Relaxed structures from a DFT study of an adlayer of chd on Ru/Si-terminated CsCl-type RuSi(110)

They can include metastable forms and reference structures, such as a clean host or a free molecule. Learned potentials proposed many of the starting structures, and made any amorphous part.

A slab (C30H40Ru56Si56), relaxed in rev-vdW-DF2 with the first 56 atoms held:
182
Lattice="14.3579 0 0 -4.786 11.8446 0 0 0 25" pbc="T T F"
Si 3.59 0 6
Si 10.768 0 6
Ru 1.196 0.846 6
Ru 8.375 0.846 6
Si 5.982 1.692 6
Si 13.161 1.692 6
Ru 3.59 2.538 6
Ru 10.768 2.538 6
Si 1.196 3.384 6
Si 8.375 3.384 6
Ru -1.196 4.23 6
Ru 5.982 4.23 6
Si 3.59 5.076 6
Si 10.768 5.076 6
Ru 1.196 5.922 6
Ru 8.375 5.922 6
Si -1.196 6.768 6
Si 5.982 6.768 6
Ru 3.59 7.614 6
Ru 10.768 7.614 6
Si 1.197 8.46 6
Si 8.375 8.46 6
Ru -1.196 9.306 6
Ru 5.982 9.306 6
Si -3.59 10.152 6
Si 3.59 10.152 6
Ru 1.197 10.999 6
Ru 8.375 10.999 6
Si 0 0 8.072
Si 7.179 0 8.072
Ru 4.786 0.846 8.072
Ru 11.965 0.846 8.072
Si 2.393 1.692 8.072
Si 9.572 1.692 8.072
Ru 0 2.538 8.072
Ru 7.179 2.538 8.072
Si 4.786 3.384 8.072
Si 11.965 3.384 8.072
Ru 2.393 4.23 8.072
Ru 9.572 4.23 8.072
Si 0 5.076 8.072
Si 7.179 5.076 8.072
Ru -2.393 5.922 8.072
Ru 4.786 5.922 8.072
Si 2.393 6.768 8.072
Si 9.572 6.768 8.072
Ru 0 7.614 8.072
Ru 7.179 7.614 8.072
Si -2.393 8.46 8.072
Si 4.786 8.46 8.072
Ru 2.393 9.306 8.072
Ru 9.572 9.306 8.072
Si 0 10.152 8.072
Si 7.179 10.152 8.072
Ru -2.393 10.999 8.072
Ru 4.786 10.999 8.072
Si 3.585 0 10.147
Ru 1.196 0.843 10.089
Ru 8.351 0.9 10.143
Ru 3.544 2.604 10.129
Ru 6.014 4.168 10.144
Ru -1.241 4.295 10.142
Ru 1.24 5.864 10.14
Ru 8.362 5.922 10.094
Ru 10.812 7.549 10.133
Ru 3.537 7.671 10.135
Ru -1.202 9.316 10.086
Ru 5.982 9.292 10.085
Ru 1.245 10.957 10.126
Ru 8.344 11.043 10.12
Si 5.99 1.694 10.195
Si 13.165 1.677 10.199
Ru 10.821 2.487 10.154
Si 1.194 3.381 10.192
Si 8.376 3.4 10.207
Si 3.601 5.079 10.192
Si 10.761 5.077 10.169
Si -1.192 6.79 10.178
Si 5.984 6.768 10.16
Si 8.371 8.45 10.168
Si 1.198 8.468 10.175
Si -3.582 10.155 10.162
Si 3.595 10.158 10.183
Si 5.995 11.838 10.194
Ru 4.763 0.842 12.07
Ru -0.025 2.546 12.106
Ru 9.614 4.255 12.108
Ru 4.794 5.943 12.09
Ru 0.028 7.618 12.088
Ru 7.166 7.606 12.13
Ru 9.585 9.304 12.072
Ru -2.383 11.005 12.119
Ru 4.788 10.988 12.103
Si 7.149 0.005 12.214
Si 2.405 1.654 12.22
Si 9.581 1.678 12.185
Si 4.763 3.394 12.193
Si 11.976 3.371 12.237
Si -0.026 5.091 12.157
Si 2.418 6.771 12.215
Si 9.537 6.796 12.225
Si 4.799 8.438 12.245
Si -2.396 8.486 12.241
Si 7.197 10.108 12.182
Si -0.033 10.171 12.222
Si -4.752 11.836 12.227
Si 7.182 5.106 12.276
Ru 11.993 0.771 12.379
Ru 7.216 2.554 12.374
Ru 2.355 4.175 12.396
Ru -2.389 5.978 12.416
Ru 2.389 9.351 12.367
H 0.858 2.959 14.398
H 4.285 10.917 14.423
C 1.867 3.385 14.51
H 9.041 4.109 14.456
H 1.043 5.371 14.497
H 6.433 10.939 14.525
C 7.254 11.656 14.539
C 11.666 1.168 14.641
H 5.768 1.891 14.586
C 7.875 2.312 14.604
C 6.52 2.688 14.57
C 1.952 4.785 14.639
H 10.716 4.915 14.606
C -1.711 5.846 14.629
C 11.238 5.869 14.631
H 0.956 8.696 14.598
C 3.061 9.132 14.555
C 1.7 9.494 14.577
H 0.604 0.486 14.733
H 8.105 1.253 14.74
H 10.599 1.384 14.651
H -1.241 4.859 14.683
H 3.318 8.077 14.657
H -1.556 8.888 14.705
H 3.826 2.526 14.799
H 8.934 10.297 14.77
H 5.162 4.41 14.877
H 0.023 7.105 14.962
C 6.125 3.977 15.15
H 0.281 11.118 15.084
C 8.839 3.319 15.209
C 4.057 10.109 15.159
C 2.855 2.551 15.312
H 9.428 6.911 15.314
C 10.518 6.983 15.251
C 1.292 10.734 15.255
C 8.459 11.148 15.294
H 2.522 1.503 15.367
C 12.509 2.089 15.404
C -0.969 6.914 15.404
H 5.008 9.595 15.369
H 9.8 2.855 15.46
C -0.066 0.374 15.615
H 12.114 3.089 15.611
C 2.875 5.368 15.616
H 3.067 6.442 15.592
C -1.724 8.236 15.59
C -3.2 8.058 15.75
C -0.666 1.709 15.928
C 6.897 4.584 16.069
H 10.587 8.865 16.217
H 8.056 10.733 16.241
C 2.103 11.307 16.163
H 0.59 0.03 16.432
C 8.238 4.015 16.434
H -0.769 6.469 16.401
H -1.297 8.796 16.44
C 3.49 10.781 16.417
H -0.096 2.409 16.544
C 3.332 4.623 16.639
H 6.552 5.504 16.552
H 6.538 0.316 16.749
C 3.068 3.145 16.712
H 4.163 11.595 16.735
H 8.922 4.806 16.781
H 3.917 2.634 17.198
H 8.14 3.304 17.281
H 3.466 10.064 17.263
H 2.192 2.96 17.366
H 3.902 5.09 17.446

A slab (C30H40Ru56Si56), relaxed in rev-vdW-DF2 with the first 56 atoms held:
182
Lattice="14.3579 0 0 -4.786 11.8446 0 0 0 25" pbc="T T F"
Si 3.59 0 6
Si 10.768 0 6
Ru 1.196 0.846 6
Ru 8.375 0.846 6
Si 5.982 1.692 6
Si 13.161 1.692 6
Ru 3.59 2.538 6
Ru 10.768 2.538 6
Si 1.196 3.384 6
Si 8.375 3.384 6
Ru -1.196 4.23 6
Ru 5.982 4.23 6
Si 3.59 5.076 6
Si 10.768 5.076 6
Ru 1.196 5.922 6
Ru 8.375 5.922 6
Si -1.196 6.768 6
Si 5.982 6.768 6
Ru 3.59 7.614 6
Ru 10.768 7.614 6
Si 1.197 8.46 6
Si 8.375 8.46 6
Ru -1.196 9.306 6
Ru 5.982 9.306 6
Si -3.59 10.152 6
Si 3.59 10.152 6
Ru 1.197 10.999 6
Ru 8.375 10.999 6
Si 0 0 8.072
Si 7.179 0 8.072
Ru 4.786 0.846 8.072
Ru 11.965 0.846 8.072
Si 2.393 1.692 8.072
Si 9.572 1.692 8.072
Ru 0 2.538 8.072
Ru 7.179 2.538 8.072
Si 4.786 3.384 8.072
Si 11.965 3.384 8.072
Ru 2.393 4.23 8.072
Ru 9.572 4.23 8.072
Si 0 5.076 8.072
Si 7.179 5.076 8.072
Ru -2.393 5.922 8.072
Ru 4.786 5.922 8.072
Si 2.393 6.768 8.072
Si 9.572 6.768 8.072
Ru 0 7.614 8.072
Ru 7.179 7.614 8.072
Si -2.393 8.46 8.072
Si 4.786 8.46 8.072
Ru 2.393 9.306 8.072
Ru 9.572 9.306 8.072
Si 0 10.152 8.072
Si 7.179 10.152 8.072
Ru -2.393 10.999 8.072
Ru 4.786 10.999 8.072
Ru 1.195 0.841 10.09
Ru 8.351 0.896 10.144
Ru 3.547 2.597 10.132
Ru 6.015 4.169 10.133
Ru -1.232 4.28 10.146
Ru 1.233 5.85 10.145
Ru 8.363 5.928 10.083
Ru 10.805 7.56 10.121
Ru 3.538 7.673 10.132
Ru -1.198 9.311 10.09
Ru 5.982 9.292 10.084
Ru 1.247 10.95 10.134
Ru 8.331 11.057 10.128
Si 5.989 1.692 10.211
Si 13.174 1.686 10.188
Ru 10.812 2.483 10.152
Si 1.185 3.369 10.189
Si 8.379 3.388 10.189
Si 3.599 5.074 10.189
Si 10.766 5.082 10.193
Si -1.208 6.772 10.202
Si 5.984 6.778 10.154
Si 1.193 8.468 10.189
Si 8.367 8.457 10.159
Si -3.584 10.154 10.161
Si 3.591 10.158 10.188
Si -1.201 11.84 10.15
Si 5.977 11.833 10.191
Ru 4.753 0.832 12.08
Ru -0.014 2.537 12.121
Ru 9.569 4.237 12.11
Ru 4.806 5.951 12.076
Ru 0.008 7.602 12.104
Ru 7.174 7.612 12.13
Ru 9.572 9.302 12.062
Ru -2.391 11.005 12.12
Ru 4.784 10.972 12.109
Si 2.382 1.653 12.24
Si 9.575 1.689 12.196
Si 4.779 3.378 12.18
Si 11.959 3.396 12.199
Si -0.015 5.066 12.219
Si 7.17 5.11 12.205
Si 2.409 6.761 12.151
Si 9.538 6.792 12.192
Si -2.381 8.496 12.235
Si 7.197 10.121 12.21
Si -0.037 10.178 12.23
Si -4.771 11.817 12.235
Si 2.374 11.836 12.247
Si 4.801 8.451 12.27
Ru 11.984 0.794 12.396
Ru 7.203 2.536 12.363
Ru 2.407 4.187 12.397
Ru 11.939 5.954 12.361
Ru 2.35 9.319 12.383
H 0.73 8.495 14.426
C 7.083 3.406 14.538
H 6.091 3.864 14.543
H -0.212 6.79 14.53
C 1.542 9.225 14.539
C 11.685 0.097 14.574
H 9.267 1.42 14.591
C 11.981 1.478 14.618
C 7.186 2.004 14.608
H 4.026 2.22 14.569
H 11.156 2.195 14.637
C 2.237 3.463 14.615
C 2.608 4.821 14.623
C -1.997 5.579 14.62
H 10.235 5.836 14.583
C 11.193 6.361 14.57
H 2.994 7.65 14.563
C 2.865 8.734 14.55
H 5.839 11.668 14.576
H 6.262 1.425 14.713
H 1.174 3.215 14.671
H 12.224 4.504 14.745
H 1.822 5.578 14.653
H 9.821 11.168 14.702
H 4.17 10.425 14.803
H 8.142 5.307 14.934
H 10.365 8.381 14.917
H 7.755 9.962 14.912
H 4.318 6.18 15.05
C 8.132 4.236 15.155
C 11.189 7.704 15.165
H 0.232 10.877 15.226
C 8.416 1.434 15.291
C 13.208 1.927 15.288
C 3.197 2.472 15.257
C 3.869 5.208 15.273
C -0.766 6.187 15.276
H -1.018 3.001 15.443
C 3.883 9.517 15.36
C 1.184 10.364 15.398
C 7.758 10.972 15.361
H 2.685 1.517 15.455
H 4.805 8.93 15.5
H 8.229 0.393 15.574
H -0.076 5.39 15.599
C 9.202 11.434 15.589
C -0.257 1.062 15.808
C 8.928 3.726 16.118
C -2.237 8.051 16.071
C 4.398 4.42 16.229
H 7.254 10.867 16.344
H 0.611 1.441 16.354
C -1.126 7.11 16.448
H 9.65 10.873 16.426
C 8.839 2.275 16.499
C 3.812 3.068 16.529
C 1.952 10.649 16.466
H -2.297 9.021 16.573
H 9.613 4.38 16.666
C 3.263 9.941 16.7
H 5.267 4.759 16.8
H -0.23 7.675 16.757
H 9.807 1.91 16.883
H 4.591 2.389 16.915
H 3.963 10.596 17.246
H 1.625 11.401 17.191
H 8.118 2.159 17.335
H 3.055 3.156 17.335
H -1.431 6.519 17.336
H 3.104 9.059 17.353

A slab (C30H40Ru56Si56), relaxed in rev-vdW-DF2 with the first 56 atoms held:
182
Lattice="14.3579 0 0 -4.786 11.8446 0 0 0 25" pbc="T T F"
Si 3.59 0 6
Si 10.768 0 6
Ru 1.196 0.846 6
Ru 8.375 0.846 6
Si 5.982 1.692 6
Si 13.161 1.692 6
Ru 3.59 2.538 6
Ru 10.768 2.538 6
Si 1.196 3.384 6
Si 8.375 3.384 6
Ru -1.196 4.23 6
Ru 5.982 4.23 6
Si 3.59 5.076 6
Si 10.768 5.076 6
Ru 1.196 5.922 6
Ru 8.375 5.922 6
Si -1.196 6.768 6
Si 5.982 6.768 6
Ru 3.59 7.614 6
Ru 10.768 7.614 6
Si 1.197 8.46 6
Si 8.375 8.46 6
Ru -1.196 9.306 6
Ru 5.982 9.306 6
Si -3.59 10.152 6
Si 3.59 10.152 6
Ru 1.197 10.999 6
Ru 8.375 10.999 6
Si 0 0 8.072
Si 7.179 0 8.072
Ru 4.786 0.846 8.072
Ru 11.965 0.846 8.072
Si 2.393 1.692 8.072
Si 9.572 1.692 8.072
Ru 0 2.538 8.072
Ru 7.179 2.538 8.072
Si 4.786 3.384 8.072
Si 11.965 3.384 8.072
Ru 2.393 4.23 8.072
Ru 9.572 4.23 8.072
Si 0 5.076 8.072
Si 7.179 5.076 8.072
Ru -2.393 5.922 8.072
Ru 4.786 5.922 8.072
Si 2.393 6.768 8.072
Si 9.572 6.768 8.072
Ru 0 7.614 8.072
Ru 7.179 7.614 8.072
Si -2.393 8.46 8.072
Si 4.786 8.46 8.072
Ru 2.393 9.306 8.072
Ru 9.572 9.306 8.072
Si 0 10.152 8.072
Si 7.179 10.152 8.072
Ru -2.393 10.999 8.072
Ru 4.786 10.999 8.072
Ru 1.196 0.842 10.091
Ru 8.352 0.897 10.144
Ru 3.548 2.598 10.133
Ru 6.017 4.17 10.133
Ru -1.229 4.28 10.146
Ru 1.234 5.851 10.145
Ru 8.366 5.928 10.084
Ru 10.806 7.561 10.121
Ru 3.539 7.674 10.132
Ru -1.197 9.313 10.089
Ru 5.983 9.293 10.084
Ru 1.249 10.951 10.134
Ru 8.332 11.058 10.127
Si 5.991 1.693 10.211
Si 13.176 1.687 10.19
Ru 10.812 2.485 10.152
Si 1.187 3.37 10.189
Si 8.383 3.389 10.191
Si 3.6 5.075 10.189
Si 10.768 5.084 10.195
Si -1.206 6.773 10.203
Si 5.985 6.78 10.153
Si 1.194 8.469 10.187
Si 8.368 8.459 10.159
Si -3.583 10.155 10.161
Si 3.593 10.16 10.189
Si -1.199 11.842 10.151
Si 5.979 11.835 10.189
Ru 4.757 0.834 12.08
Ru -0.008 2.54 12.124
Ru 9.573 4.241 12.115
Ru 4.808 5.953 12.076
Si 2.411 6.764 12.15
Ru 0.012 7.606 12.103
Ru 7.177 7.615 12.129
Ru 9.573 9.303 12.062
Ru -2.388 11.007 12.119
Ru 4.788 10.974 12.109
Si 2.385 1.656 12.245
Si 9.579 1.688 12.195
Si 4.785 3.378 12.179
Si 11.962 3.401 12.197
Si -0.01 5.068 12.218
Si 7.17 5.114 12.199
Si 9.541 6.793 12.196
Si -2.378 8.499 12.228
Si 7.198 10.124 12.212
Si -0.034 10.18 12.23
Si -4.768 11.816 12.229
Si 2.376 11.839 12.248
Si 4.804 8.453 12.268
Ru 11.99 0.798 12.394
Ru 7.21 2.54 12.362
Ru 2.414 4.193 12.398
Ru 11.946 5.958 12.362
Ru 2.353 9.32 12.383
H 0.727 8.502 14.431
C 7.121 3.421 14.529
H 6.134 3.89 14.544
H -0.168 6.716 14.531
C 1.54 9.233 14.541
C 11.719 0.107 14.578
H 9.282 1.389 14.58
C 12.003 1.491 14.608
C 7.212 2.019 14.611
H 4.07 2.248 14.563
H 11.17 2.199 14.635
C 2.276 3.481 14.62
C 2.636 4.842 14.618
C -2.001 5.576 14.621
H 10.247 5.954 14.595
C 11.234 6.423 14.575
H 2.992 7.66 14.569
C 2.864 8.743 14.551
H 5.877 11.667 14.592
H 6.285 1.449 14.725
H 1.215 3.226 14.688
H 1.844 5.593 14.655
H -4.487 11.204 14.693
H 12.16 4.511 14.755
H 4.17 10.436 14.796
H 8.205 5.316 14.888
H 10.521 8.484 14.933
H 7.818 9.984 14.914
H 4.34 6.218 15.018
C 8.191 4.247 15.118
C -3.052 7.762 15.175
H 0.233 10.889 15.224
C 8.442 1.441 15.29
C 13.234 1.957 15.258
C 3.248 2.501 15.259
C 3.902 5.243 15.251
C -0.738 6.122 15.272
H -0.998 3.033 15.397
C 3.883 9.529 15.356
C 1.184 10.375 15.396
C 7.811 10.994 15.36
H 2.745 1.545 15.471
H 4.806 8.943 15.497
H 8.235 0.411 15.599
H -0.078 5.293 15.576
C 9.251 11.474 15.579
C -0.218 1.105 15.779
C 9.001 3.74 16.071
C -2.105 8.048 16.088
C 4.447 4.464 16.206
H 0.652 1.497 16.311
H 7.315 10.885 16.347
H 9.709 10.927 16.42
C 8.899 2.296 16.475
C 3.875 3.11 16.52
C -1.05 7.042 16.459
C 1.954 10.665 16.461
H 9.705 4.392 16.596
H -2.114 9.015 16.6
C 3.266 9.957 16.696
H 9.866 1.922 16.85
H 5.319 4.815 16.766
H -0.126 7.552 16.779
H 4.665 2.439 16.9
H 3.967 10.613 17.239
H 1.629 11.421 17.183
H 8.189 2.205 17.324
H 3.129 3.197 17.335
H -1.391 6.456 17.336
H 3.107 9.078 17.352

A slab (C30H40Ru56Si56), relaxed in rev-vdW-DF2 with the first 56 atoms held:
182
Lattice="14.3579 0 0 -4.786 11.8446 0 0 0 25" pbc="T T F"
Si 3.59 0 6
Si 10.768 0 6
Ru 1.196 0.846 6
Ru 8.375 0.846 6
Si 5.982 1.692 6
Si 13.161 1.692 6
Ru 3.59 2.538 6
Ru 10.768 2.538 6
Si 1.196 3.384 6
Si 8.375 3.384 6
Ru -1.196 4.23 6
Ru 5.982 4.23 6
Si 3.59 5.076 6
Si 10.768 5.076 6
Ru 1.196 5.922 6
Ru 8.375 5.922 6
Si -1.196 6.768 6
Si 5.982 6.768 6
Ru 3.59 7.614 6
Ru 10.768 7.614 6
Si 1.197 8.46 6
Si 8.375 8.46 6
Ru -1.196 9.306 6
Ru 5.982 9.306 6
Si -3.59 10.152 6
Si 3.59 10.152 6
Ru 1.197 10.999 6
Ru 8.375 10.999 6
Si 0 0 8.072
Si 7.179 0 8.072
Ru 4.786 0.846 8.072
Ru 11.965 0.846 8.072
Si 2.393 1.692 8.072
Si 9.572 1.692 8.072
Ru 0 2.538 8.072
Ru 7.179 2.538 8.072
Si 4.786 3.384 8.072
Si 11.965 3.384 8.072
Ru 2.393 4.23 8.072
Ru 9.572 4.23 8.072
Si 0 5.076 8.072
Si 7.179 5.076 8.072
Ru -2.393 5.922 8.072
Ru 4.786 5.922 8.072
Si 2.393 6.768 8.072
Si 9.572 6.768 8.072
Ru 0 7.614 8.072
Ru 7.179 7.614 8.072
Si -2.393 8.46 8.072
Si 4.786 8.46 8.072
Ru 2.393 9.306 8.072
Ru 9.572 9.306 8.072
Si 0 10.152 8.072
Si 7.179 10.152 8.072
Ru -2.393 10.999 8.072
Ru 4.786 10.999 8.072
Ru 1.197 0.84 10.09
Ru 8.348 0.906 10.135
Ru 3.548 2.597 10.133
Ru 6.016 4.169 10.136
Ru -1.229 4.282 10.149
Ru 8.367 5.926 10.085
Ru 10.808 7.563 10.122
Ru 3.536 7.668 10.133
Ru -1.196 9.315 10.092
Ru 5.983 9.293 10.081
Ru 1.245 10.938 10.13
Ru 8.333 11.057 10.126
Si 5.979 1.696 10.201
Si 13.174 1.687 10.193
Ru 10.809 2.485 10.151
Si 1.183 3.375 10.187
Si 8.381 3.393 10.187
Si 3.59 5.077 10.199
Si 10.77 5.087 10.2
Ru 1.232 5.863 10.157
Si -1.197 6.779 10.222
Si 5.983 6.771 10.153
Si 1.186 8.454 10.18
Si 8.37 8.458 10.155
Si -3.584 10.153 10.166
Si 3.596 10.153 10.171
Si -1.206 11.833 10.151
Si 5.988 11.842 10.183
Ru 4.752 0.811 12.074
Ru -0.008 2.538 12.121
Ru 9.568 4.234 12.115
Ru 4.81 5.932 12.083
Ru 0.029 7.645 12.127
Ru 7.173 7.621 12.124
Ru 9.568 9.299 12.063
Ru -2.395 11.008 12.125
Ru 4.792 11.002 12.084
Si 7.146 0.023 12.156
Si 2.387 1.657 12.235
Si 9.579 1.691 12.205
Si 4.778 3.365 12.186
Si 11.965 3.388 12.195
Si -0.008 5.084 12.221
Si 7.176 5.116 12.205
Si 2.425 6.797 12.226
Si 9.54 6.796 12.188
Si 4.824 8.426 12.222
Si -2.382 8.493 12.225
Si 7.192 10.122 12.211
Si -4.771 11.818 12.236
Si -0.02 10.159 12.288
Ru 11.99 0.794 12.4
Ru 7.202 2.534 12.377
Ru 2.399 4.197 12.389
Ru 11.942 5.948 12.358
Ru 2.459 9.327 12.386
H 3.931 10.648 14.274
H 10.152 6.05 14.525
C 11.182 6.419 14.537
C 3.389 9.708 14.473
C 11.714 0.041 14.575
C 11.918 1.438 14.626
C 7.099 1.953 14.632
H 11.043 2.095 14.649
H 3.984 2.177 14.558
C 2.208 3.437 14.602
C 7.139 3.356 14.552
H 6.196 3.911 14.554
C 2.573 4.796 14.605
C -2.147 5.456 14.59
C 1.981 9.774 14.574
H 1.505 10.759 14.586
H 5.888 11.543 14.579
H 9.053 1.009 14.652
H 6.115 1.475 14.69
H 1.145 3.184 14.652
H 11.896 4.416 14.706
H 1.786 5.553 14.655
H -0.301 6.559 14.702
H -4.461 11.307 14.707
H 8.386 5.143 14.89
H 1.356 7.75 14.923
H 7.917 9.966 14.892
H 4.267 6.166 14.988
H 10.678 8.529 14.994
C 8.282 4.081 15.127
H 5.2 8.612 15.133
C 3.847 5.187 15.225
C -3.012 7.699 15.243
C 13.108 1.959 15.308
C 3.167 2.45 15.251
C -0.886 5.867 15.33
C 4.141 8.794 15.343
C 8.236 1.241 15.355
C 1.328 8.719 15.446
C 7.849 10.967 15.354
H 2.648 1.504 15.473
H -1.189 3.037 15.471
H -0.244 4.994 15.535
H 0.268 8.962 15.617
C 9.257 11.523 15.593
H 7.882 0.274 15.742
C -0.303 1.152 15.826
C 9.065 3.503 16.061
C 4.394 4.406 16.176
C -2.155 7.775 16.277
H 7.348 10.815 16.332
H 0.533 1.585 16.381
H 9.739 10.984 16.426
C 8.821 2.086 16.495
C 3.803 3.062 16.505
C 3.568 8.329 16.468
H 9.842 4.087 16.564
C -1.257 6.614 16.617
H 5.274 4.747 16.729
C 2.11 8.561 16.758
H 9.75 1.617 16.858
H 4.581 2.383 16.892
H -2.116 8.678 16.894
H -0.346 6.96 17.129
H 4.163 7.77 17.195
H 3.057 3.167 17.319
H -1.769 5.938 17.332
H 1.707 7.714 17.337
H 8.13 2.095 17.363
H 1.991 9.453 17.406

A slab (C42H56Ru56Si56), relaxed in rev-vdW-DF2 with the first 56 atoms held:
210
Lattice="14.3579 0 0 -4.786 11.8446 0 0 0 25" pbc="T T F"
Si 3.59 0 6
Si 10.768 0 6
Ru 1.196 0.846 6
Ru 8.375 0.846 6
Si 5.982 1.692 6
Si 13.161 1.692 6
Ru 3.59 2.538 6
Ru 10.768 2.538 6
Si 1.196 3.384 6
Si 8.375 3.384 6
Ru -1.196 4.23 6
Ru 5.982 4.23 6
Si 3.59 5.076 6
Si 10.768 5.076 6
Ru 1.196 5.922 6
Ru 8.375 5.922 6
Si -1.196 6.768 6
Si 5.982 6.768 6
Ru 3.59 7.614 6
Ru 10.768 7.614 6
Si 1.197 8.46 6
Si 8.375 8.46 6
Ru -1.196 9.306 6
Ru 5.982 9.306 6
Si -3.59 10.152 6
Si 3.59 10.152 6
Ru 1.197 10.999 6
Ru 8.375 10.999 6
Si 0 0 8.072
Si 7.179 0 8.072
Ru 4.786 0.846 8.072
Ru 11.965 0.846 8.072
Si 2.393 1.692 8.072
Si 9.572 1.692 8.072
Ru 0 2.538 8.072
Ru 7.179 2.538 8.072
Si 4.786 3.384 8.072
Si 11.965 3.384 8.072
Ru 2.393 4.23 8.072
Ru 9.572 4.23 8.072
Si 0 5.076 8.072
Si 7.179 5.076 8.072
Ru -2.393 5.922 8.072
Ru 4.786 5.922 8.072
Si 2.393 6.768 8.072
Si 9.572 6.768 8.072
Ru 0 7.614 8.072
Ru 7.179 7.614 8.072
Si -2.393 8.46 8.072
Si 4.786 8.46 8.072
Ru 2.393 9.306 8.072
Ru 9.572 9.306 8.072
Si 0 10.152 8.072
Si 7.179 10.152 8.072
Ru -2.393 10.999 8.072
Ru 4.786 10.999 8.072
Ru 1.238 0.783 10.143
Ru 8.336 0.915 10.14
Ru 10.81 2.476 10.143
Ru 3.55 2.607 10.14
Ru 6.024 4.168 10.143
Ru -1.236 4.299 10.14
Ru 1.238 5.86 10.143
Ru 8.336 5.991 10.14
Ru 10.81 7.552 10.143
Ru 3.55 7.683 10.14
Ru 6.024 9.244 10.143
Ru -1.236 9.375 10.14
Ru 1.238 10.936 10.143
Ru 8.336 11.067 10.14
Si 3.602 0.006 10.161
Si 10.756 0.002 10.169
Si 5.97 1.694 10.169
Si 13.174 1.698 10.161
Si 1.183 3.386 10.169
Si 8.388 3.39 10.161
Si 3.602 5.082 10.161
Si 10.755 5.078 10.169
Si -1.184 6.775 10.161
Si 5.97 6.77 10.169
Si 1.184 8.462 10.169
Si 8.388 8.467 10.161
Si -3.602 10.154 10.169
Si 3.602 10.159 10.161
Ru 4.786 0.837 12.076
Ru 0.001 2.529 12.076
Ru 9.573 4.221 12.076
Ru 4.787 5.913 12.076
Ru 0.001 7.605 12.076
Ru 9.572 9.297 12.076
Ru 4.786 10.989 12.076
Si 7.19 0.011 12.163
Si 2.404 1.703 12.163
Si 9.574 1.673 12.236
Si 4.787 3.365 12.236
Si 11.976 3.396 12.163
Si 0.002 5.058 12.236
Si 7.19 5.087 12.163
Si 9.574 6.75 12.236
Si 2.404 6.78 12.163
Si 4.788 8.442 12.237
Si -2.382 8.472 12.162
Si 0.002 10.134 12.237
Si 7.19 10.164 12.163
Si 9.574 11.826 12.236
Ru 11.981 0.817 12.429
Ru 7.195 2.509 12.429
Ru 2.409 4.201 12.429
Ru -2.377 5.894 12.429
Ru 7.195 7.585 12.43
Ru 2.41 9.277 12.43
Ru -2.376 10.968 12.43
H 2.144 0.995 14.412
H 11.717 2.689 14.411
H 6.933 4.383 14.411
H 2.152 6.076 14.411
H -2.634 7.768 14.41
H 6.934 9.457 14.411
H 2.146 11.147 14.413
C 2.694 0.057 14.486
C 12.266 1.751 14.485
C 7.481 3.444 14.485
C 2.697 5.135 14.485
C -2.088 6.828 14.485
C 7.482 8.518 14.486
C 2.696 10.21 14.487
C 11.486 0.608 14.7
C 6.699 2.302 14.699
C 1.912 3.995 14.699
C 11.484 5.688 14.7
C 6.699 7.376 14.701
C 1.916 9.066 14.703
C -2.871 10.758 14.702
H 4.751 0.829 14.761
H 10.409 0.763 14.779
H -0.034 2.523 14.761
H 5.621 2.459 14.778
H 0.835 4.154 14.779
H 9.54 4.211 14.76
H 10.407 5.847 14.78
H 4.758 5.897 14.761
H 5.622 7.533 14.78
H -0.027 7.59 14.759
H 0.839 9.221 14.782
H 9.542 9.284 14.759
H -3.949 10.912 14.78
H 4.754 10.98 14.761
H 8.143 0.767 15.106
H 3.354 2.458 15.105
H -1.431 4.152 15.108
H 8.145 5.843 15.113
H 3.365 7.535 15.111
H -1.422 9.228 15.113
H 8.147 10.92 15.107
C 3.994 0.163 15.173
C 13.566 1.856 15.172
C 8.781 3.546 15.171
C 3.998 5.234 15.172
C -0.788 6.928 15.171
C 8.782 8.621 15.172
C 3.996 10.315 15.173
C 7.312 1.268 15.618
C 2.523 2.96 15.617
C 12.096 4.654 15.619
C 7.313 6.345 15.622
C 2.532 8.034 15.622
C -2.256 9.727 15.622
C 7.315 11.42 15.618
H 6.588 0.502 15.912
H 1.798 2.194 15.91
H 11.372 3.888 15.914
H 6.589 5.578 15.918
H 1.81 7.267 15.918
H -2.978 8.959 15.917
H 6.593 10.652 15.913
C 13.745 1.235 16.352
C 8.958 2.925 16.352
C 4.173 4.612 16.352
C -0.612 6.307 16.352
C 8.958 8.002 16.354
C 4.175 9.695 16.354
C -0.615 11.389 16.355
C 12.718 0.256 16.845
C 7.929 1.948 16.844
C 3.142 3.638 16.844
C -1.643 5.333 16.845
C 7.928 7.028 16.848
C 3.148 8.717 16.848
C -1.641 10.411 16.848
H 0.289 1.403 16.947
H 9.861 3.09 16.946
H 5.076 4.776 16.947
H 0.291 6.472 16.946
H 9.861 8.169 16.948
H 5.078 9.863 16.948
H 0.287 11.558 16.95
H 11.944 0.759 17.46
H 8.394 1.186 17.491
H 7.156 2.454 17.458
H 3.605 2.873 17.49
H 2.369 4.144 17.458
H -1.179 4.57 17.492
H 11.943 5.841 17.459
H 8.392 6.266 17.497
H 7.154 7.535 17.459
H 3.615 7.956 17.495
H 2.374 9.222 17.462
H -1.175 9.65 17.497
H -2.417 10.916 17.461
H 8.399 11.338 17.491
